Relaxed structures from a DFT study of these cases:
- rutile TiO2 with 2 La for Ti and 1 O vacancy in 8 formula units; lowest arrangement found, stress-free
- anatase TiO2 with 2 La for Ti and 1 O vacancy in 8 formula units; lowest arrangement found, stress-free
- α-PbO2-type TiO2 with 2 La for Ti and 1 O vacancy in 8 formula units; lowest arrangement found, stress-free
- brookite TiO2 with 2 La for Ti and 1 O vacancy in 8 formula units; lowest arrangement found, stress-free

They can include metastable forms, forms that only their symmetry keeps from distorting, and reference structures, such as a clean host or a free molecule. Many lattices were held, and may come from another functional. Learned potentials proposed many of the starting structures, and made any amorphous part.

A crystal, started in the rutile structure (2 La, 15 O and 6 Ti atoms), loosely relaxed in PBEsol with the lattice free:
23
Lattice="5.27 5.2437 -0.0611 4.4502 -4.4261 -0.0472 -4.791 -0.4 -6.3824" pbc="T T T"
O -1.832 -1.792 -6.339
O 0.981 -3.142 -6.113
Ti 2.091 -2.46 -4.99
Ti 2.735 2.735 -4.849
O -0.759 0.961 -4.617
O 3.934 1.279 -4.565
O 1.282 3.907 -4.645
O 1.297 -0.816 -4.477
Ti 5.26 0.77 -3.309
O 3.591 3.549 -3.338
O 1.307 -3.184 -3.204
Ti 0.46 0.419 -3.236
O 1.731 1.659 -3.249
O 5.755 -0.549 -2.075
O 3.649 -3.196 -1.976
Ti 2.823 2.706 -1.951
O 4.059 1.27 -1.913
O 0.997 -0.829 -1.843
Ti 2.039 -2.368 -1.489
O 6.675 1.929 -0.175
O 3.255 3.305 -0.197
La 4.866 0.028 -0.069
La 9.307 0.655 -0.137

A crystal, started in the rutile structure (2 La, 15 O and 6 Ti atoms), loosely relaxed in PBEsol with the lattice free:
23
Lattice="5.2501 5.2507 0.4518 4.5383 -4.5375 -0.0004 -5.1863 -0.6498 -6.7735" pbc="T T T"
O 1.226 -3.308 -6.431
Ti 0.032 0.033 -6.391
O 3.076 -1.466 -6.263
Ti 2.38 2.392 -5.414
Ti 1.967 -2.576 -4.855
O 0.583 -1.135 -4.912
O -1.14 0.573 -4.909
O 3.57 1.246 -4.686
O 1.249 3.608 -4.706
O 2.974 -1.572 -3.453
O 1.139 -3.385 -3.425
Ti -0.596 -0.609 -3.411
La 4.655 0.122 -2.866
O 3.412 3.393 -2.659
O 3.449 -3.833 -2.13
Ti 2.148 -2.387 -2.071
O 0.724 -1.064 -2.116
O 5.868 -0.504 -0.935
O 4.023 1.318 -0.929
Ti 2.937 2.938 -0.846
O 3.074 -1.516 -0.577
La 0.206 0.249 -0.217
O 6.507 1.985 0.245

A crystal, started in the rutile structure (La2Ti6O15), loosely relaxed in PBEsol with the lattice free:
{"group": "C2", "cell": {"a": 14.24, "b": 7.424, "c": 6.276, "beta": 115.24}, "sites": [["La", "4c", 0.249, 0.7057, 0.785], ["O", "2a", 0, 0.5647, 0], ["O", "2b", 0, 0.0696, 0.5], ["O", "2b", 0, 0.4249, 0.5], ["O", "4c", 0.098, 0.7907, 0.8312], ["O", "4c", 0.098, 0.241, 0.8901], ["O", "4c", 0.1065, 0.2427, 0.2991], ["O", "4c", 0.1081, 0.7624, 0.4076], ["O", "4c", 0.2333, 0.552, 0.1929], ["O", "4c", 0.2405, 0.3865, 0.7351], ["Ti", "2a", 0, 0.3162, 0], ["Ti", "2b", 0, 0.8305, 0.5], ["Ti", "4c", 0.1122, 0.2703, 0.6035], ["Ti", "4c", 0.1357, 0.7112, 0.1418]]}

A crystal, started in the rutile structure (2 La, 15 O and 6 Ti atoms), relaxed in PBEsol with the lattice free:
23
Lattice="5.6825 5.6684 0.3093 4.4901 -4.4679 0.0057 -5.2877 -0.7957 -6.237" pbc="T T T"
O -3.188 1.282 -6.101
Ti 0.302 0.335 -5.957
O -1.293 3.065 -5.999
O 1.563 1.647 -5.778
Ti 2.289 -2.21 -4.774
O 0.69 -1.036 -4.599
O -1.039 0.665 -4.578
O 1.583 4.101 -4.511
O 3.899 1.276 -4.291
Ti 2.59 2.584 -4.248
Ti -0.63 -0.676 -3.213
O 2.828 -1.638 -3.073
O 3.838 3.654 -2.993
La 4.61 -0.215 -2.663
O 1.77 2.173 -2.623
O 3.046 -3.952 -1.946
O 0.596 -1.195 -1.875
Ti 2.119 -2.376 -1.474
Ti 2.988 2.934 -1.286
O 4.383 1.597 -1.109
O 6.312 -0.026 -1.036
O 3.284 -1.687 -0.377
La 4.799 -3.883 -0.227

A crystal, started in the rutile structure (2 La, 15 O and 6 Ti atoms), relaxed in r2SCAN+rVV10 with the lattice free:
23
Lattice="5.5548 5.4917 0.3761 4.5133 -4.4519 -0.0178 -5.2465 -0.7569 -6.4031" pbc="T T T"
O -3.191 1.219 -6.223
Ti 0.291 0.261 -6.09
O -1.326 3.046 -6.108
O 1.566 1.546 -5.898
Ti 2.291 -2.242 -4.905
O 0.668 -1.097 -4.724
O -1.028 0.645 -4.69
O 1.488 3.924 -4.543
O 3.844 1.228 -4.372
Ti 2.454 2.417 -4.196
Ti -0.613 -0.669 -3.304
O 2.798 -1.663 -3.219
O 3.696 3.516 -2.987
La 4.548 -0.243 -2.667
O 1.691 1.986 -2.575
O 3.071 -3.954 -2.053
O 0.597 -1.223 -1.963
Ti 2.147 -2.367 -1.574
Ti 2.919 2.84 -1.231
O 4.355 1.558 -1.076
O 6.26 -0.114 -1.031
O 3.364 -1.593 -0.619
La 4.757 -3.965 -0.256

A crystal, started in the rutile structure (2 La, 15 O and 6 Ti atoms), relaxed in LDA with the lattice free:
23
Lattice="5.5448 5.4748 0.3691 4.4758 -4.4092 -0.0103 -5.227 -0.7636 -6.292" pbc="T T T"
O -3.177 1.216 -6.112
Ti 0.279 0.28 -5.98
O -1.307 3.014 -6.031
O 1.545 1.565 -5.787
Ti 2.27 -2.21 -4.818
O 0.669 -1.069 -4.636
O -1.032 0.645 -4.599
O 1.495 3.933 -4.476
O 3.805 1.188 -4.286
Ti 2.46 2.425 -4.156
Ti -0.615 -0.671 -3.241
O 2.775 -1.639 -3.138
O 3.703 3.49 -2.959
La 4.533 -0.26 -2.617
O 1.668 2.028 -2.546
O 3.033 -3.917 -2
O 0.597 -1.192 -1.914
Ti 2.124 -2.347 -1.518
Ti 2.913 2.831 -1.236
O 4.316 1.531 -1.065
O 6.235 -0.087 -1.006
O 3.353 -1.621 -0.544
La 4.728 -3.891 -0.245

A crystal, started in the columbite structure (2 La, 15 O and 6 Ti atoms), relaxed in PBEsol with the lattice free:
23
Lattice="0.2464 -0.1072 5.1905 4.6931 5.4963 0.106 -4.9139 5.6803 -0.3389" pbc="T T T"
O -2.444 8.192 0.179
O 3.711 4.814 0.47
O -1.459 5.119 0.494
Ti -2.595 3.728 0.99
Ti 0.049 6.31 1.218
La 0.146 1.301 1.331
O 1.024 4.845 1.625
Ti 2.727 3.983 1.775
O -3.754 4.85 1.868
O 1.126 7.582 1.965
O -1.378 3.03 2.336
O -1.125 6.268 2.792
O 1.458 2.696 2.904
O -1.132 8.97 2.856
O 3.198 5.803 2.963
Ti -2.242 7.455 3.631
Ti 2.297 7.251 3.651
Ti 0.157 10.121 3.745
La -0.099 4.284 3.802
O -3.703 6.28 4.046
O 1.335 9.024 4.545
O 0.936 6.367 4.641
O -1.213 2.327 4.917

A crystal, started in the columbite structure (2 La, 15 O and 6 Ti atoms), loosely relaxed in r2SCAN+rVV10 with the lattice free:
23
Lattice="0.2105 -0.0767 5.2053 4.6849 5.5451 0.1075 -4.8364 5.6705 -0.2764" pbc="T T T"
O -2.296 8.168 0.266
O 3.669 4.888 0.481
O -1.458 5.155 0.489
Ti -2.567 3.761 1.021
Ti 0.068 6.354 1.23
La 0.152 1.32 1.356
O 1.027 4.852 1.613
Ti 2.726 3.978 1.75
O -3.716 4.853 1.943
O 1.143 7.607 1.986
O -1.38 3.072 2.387
O -1.111 6.28 2.804
O 1.457 2.704 2.923
O -1.079 8.999 2.933
O 3.223 5.879 3.051
Ti 2.299 7.328 3.698
Ti -2.171 7.453 3.708
Ti 0.146 10.218 3.814
La -0.057 4.318 3.851
O -3.641 6.304 4.135
O 1.303 9.095 4.612
O 0.918 6.446 4.672
O -1.216 2.372 4.971

A crystal, started in the columbite structure (2 La, 15 O and 6 Ti atoms), loosely relaxed in LDA with the lattice free:
23
Lattice="0.2181 -0.0877 5.1424 4.6463 5.4435 0.1012 -4.8336 5.5984 -0.293" pbc="T T T"
O -2.347 8.066 0.242
O 3.658 4.785 0.455
O -1.46 5.088 0.489
Ti -2.567 3.678 0.999
Ti 0.019 6.249 1.216
La 0.166 1.296 1.334
O 0.994 4.786 1.592
Ti 2.7 3.959 1.775
O -3.716 4.79 1.882
O 1.119 7.501 1.965
O -1.354 2.998 2.338
O -1.111 6.167 2.788
O 1.459 2.692 2.879
O -1.08 8.832 2.876
O 3.159 5.717 2.95
Ti 2.262 7.19 3.63
Ti -2.184 7.355 3.656
Ti 0.131 10.035 3.742
La -0.072 4.239 3.801
O -3.669 6.233 4.035
O 1.315 8.934 4.524
O 0.904 6.332 4.605
O -1.207 2.314 4.899

A crystal, started in the brookite structure (2 La, 15 O and 6 Ti atoms), loosely relaxed in PBEsol with the lattice free:
23
Lattice="0.5034 0.0091 5.1192 0.0721 5.3589 0.0074 -10.7139 -0.1286 -0.9025" pbc="T T T"
O -7.556 1.674 -0.416
O -10.098 0.908 -0.17
Ti -4.047 2.235 0.134
O -7.713 4.3 0.116
La -1.296 5.073 0.366
O -5.339 3.473 0.52
O -5.03 0.763 1.089
La -8.966 2.551 1.321
O -2.71 1.577 1.433
Ti -6.372 4.905 1.566
O -2.925 4.281 2.033
O -0.522 3.321 2.199
O -7.867 0.596 2.272
O -7.081 3.387 2.537
Ti -3.882 0.434 2.673
Ti -2.09 2.817 2.806
O -5.307 4.878 3.21
O -4.497 2.133 3.569
O -9.524 4.104 3.581
O -2.392 0.981 3.881
Ti -8.368 -0.013 4.015
Ti -6.109 3.048 4.081
O -2.208 3.428 4.562

A crystal, started in the brookite structure (2 La, 15 O and 6 Ti atoms), loosely relaxed in PBEsol with the lattice free:
23
Lattice="0.1732 -0.1035 5.3011 -0.0634 5.6369 -0.1099 -9.8633 0.108 -0.3091" pbc="T T T"
O -6.138 4.561 -0.044
O -2.35 0.941 0.267
Ti -1.275 5.259 0.529
O -9.542 0.86 0.626
La -3.753 2.796 1.078
Ti -8.687 2.474 1.423
O -0.067 3.599 1.481
Ti -6.268 5.181 1.714
O -4.975 0.832 1.794
O -2.238 4.614 2.093
O -7.337 3.34 2.382
O -7.548 0.51 2.713
O -5.068 4.133 2.712
O -2.402 2.08 2.831
O -9.695 2.128 3.149
Ti -1.239 3.393 3.205
La -3.558 0.181 3.749
Ti -8.78 0.86 4.041
Ti -6.243 3.104 4.023
O -0.073 4.882 4.14
O -4.902 2.035 4.442
O -2.262 3.931 4.751
O -7.616 2.207 5.004

A crystal, started in the brookite structure (2 La, 15 O and 6 Ti atoms), relaxed in PBEsol with the lattice free:
23
Lattice="-0.3514 -0.0416 5.1922 0.0909 5.6259 -0.0447 -9.8259 -0.1535 0.6262" pbc="T T T"
O -2.633 0.526 0.226
O -2.343 3.295 0.178
O -7.077 4.403 0.536
Ti -1.677 4.723 1.02
Ti -3.752 2.107 1.095
O -4.938 3.489 1.254
La -8.511 2.714 1.517
O -4.827 0.754 1.911
Ti -6.132 5.088 2.101
O -7.644 0.624 2.349
O -0.329 3.951 2.317
O -2.715 2.11 2.716
O -2.508 4.931 2.766
O -7.199 3.798 3.133
Ti -3.851 0.425 3.652
Ti -1.509 3.211 3.691
O -5.114 4.861 3.819
O -0.386 1.933 4.221
La -8.828 -0.076 4.282
O -4.814 1.949 4.468
Ti -6.26 3.139 4.676
O -7.436 1.839 4.998
O -0.573 4.551 4.98

A crystal, started in the brookite structure (2 La, 15 O and 6 Ti atoms), loosely relaxed in r2SCAN+rVV10 with the lattice free:
23
Lattice="-0.3518 -0.0394 5.2001 0.0844 5.6387 -0.0428 -9.8388 -0.1421 0.627" pbc="T T T"
O -2.632 0.539 0.227
O -2.357 3.319 0.184
O -7.075 4.423 0.53
Ti -1.687 4.75 1.027
Ti -3.757 2.122 1.094
O -4.94 3.5 1.261
La -8.531 2.716 1.532
O -4.831 0.76 1.91
Ti -6.141 5.101 2.098
O -7.655 0.618 2.341
O -0.346 3.957 2.327
O -2.721 2.113 2.719
O -2.522 4.943 2.779
O -7.196 3.802 3.131
Ti -3.858 0.435 3.657
Ti -1.528 3.222 3.699
O -5.126 4.886 3.834
O -0.406 1.942 4.228
La -8.844 -0.06 4.295
O -4.819 1.963 4.473
Ti -6.266 3.156 4.679
O -7.443 1.856 5.001
O -0.587 4.569 4.997

A crystal, started in the brookite structure (2 La, 15 O and 6 Ti atoms), loosely relaxed in LDA with the lattice free:
23
Lattice="-0.3435 -0.0383 5.1447 0.0817 5.5673 -0.0416 -9.7553 -0.1368 0.6103" pbc="T T T"
O -2.612 0.539 0.228
O -2.335 3.267 0.178
O -7.036 4.354 0.524
Ti -1.667 4.687 1.018
Ti -3.724 2.097 1.084
O -4.906 3.477 1.241
La -8.461 2.685 1.494
O -4.787 0.755 1.892
Ti -6.083 5.03 2.071
O -7.583 0.624 2.301
O -0.331 3.922 2.296
O -2.708 2.084 2.705
O -2.496 4.876 2.749
O -7.157 3.768 3.098
Ti -3.819 0.439 3.62
Ti -1.504 3.193 3.662
O -5.083 4.808 3.787
La -8.753 -0.058 4.227
O -0.384 1.915 4.176
O -4.778 1.936 4.428
Ti -6.212 3.128 4.623
O -7.379 1.823 4.936
O -0.574 4.509 4.932
